Relaxed crystal structures

DySc2Bi (Cmcm), relaxed in r2SCAN:
{"group": "Cmcm", "cell": {"a": 4.366, "b": 21.626, "c": 4.481}, "sites": [["Dy", "4c", 0, 0.1923, 0.25], ["Sc", "4c", 0, 0.5563, 0.25], ["Sc", "4c", 0, 0.9462, 0.25], ["Bi", "4c", 0, 0.3398, 0.25]]}

Sc6Bi5Te (P-62m), relaxed in r2SCAN:
{"group": "P-62m", "cell": {"a": 7.37, "c": 6.984}, "sites": [["Te", "1a", 0, 0, 0], ["Bi", "2c", "1/3", "2/3", 0], ["Bi", "3g", 0.6676, 0, 0.5], ["Sc", "6i", 0.3349, 0, 0.251]]}

Sc2BiTe (Pbcm), relaxed in r2SCAN:
{"group": "Pbcm", "cell": {"a": 8.485, "b": 7.341, "c": 6.874}, "sites": [["Sc", "4c", 0.1259, 0.25, 0], ["Sc", "4c", 0.6233, 0.25, 0], ["Bi", "4d", 0.3736, 0.0831, 0.25], ["Te", "4d", 0.1238, 0.5838, 0.25]]}

Sc5Ge2Bi2 (Cmce), relaxed in r2SCAN:
{"group": "Cmce", "cell": {"a": 14.457, "b": 7.528, "c": 7.542}, "sites": [["Sc", "4a", 0, 0, 0], ["Sc", "16g", 0.1206, 0.1585, 0.3404], ["Ge", "8f", 0, 0.1436, 0.6416], ["Bi", "8d", 0.2061, 0, 0]]}

ScZr2Bi (Cmcm), relaxed in r2SCAN:
{"group": "Cmcm", "cell": {"a": 4.31, "b": 20.961, "c": 4.32}, "sites": [["Sc", "4c", 0, 0.1894, 0.25], ["Zr", "4c", 0, 0.5547, 0.25], ["Zr", "4c", 0, 0.9445, 0.25], ["Bi", "4c", 0, 0.3314, 0.25]]}

ScZr2Bi (I-4), relaxed in r2SCAN:
{"group": "I-4", "cell": {"a": 11.543, "c": 5.848}, "sites": [["Zr", "8g", 0.0853, 0.1003, 0.202], ["Sc", "8g", 0.3456, 0.0261, 0.986], ["Zr", "8g", 0.1838, 0.2152, 0.7667], ["Bi", "8g", 0.2955, 0.0323, 0.4851]]}

ScZr2Bi (Cmcm), relaxed in r2SCAN:
{"group": "Cmcm", "cell": {"a": 4.23, "b": 21.379, "c": 4.232}, "sites": [["Zr", "4c", 0, 0.1979, 0.25], ["Sc", "4c", 0, 0.5579, 0.25], ["Zr", "4c", 0, 0.9454, 0.25], ["Bi", "4c", 0, 0.3371, 0.25]]}
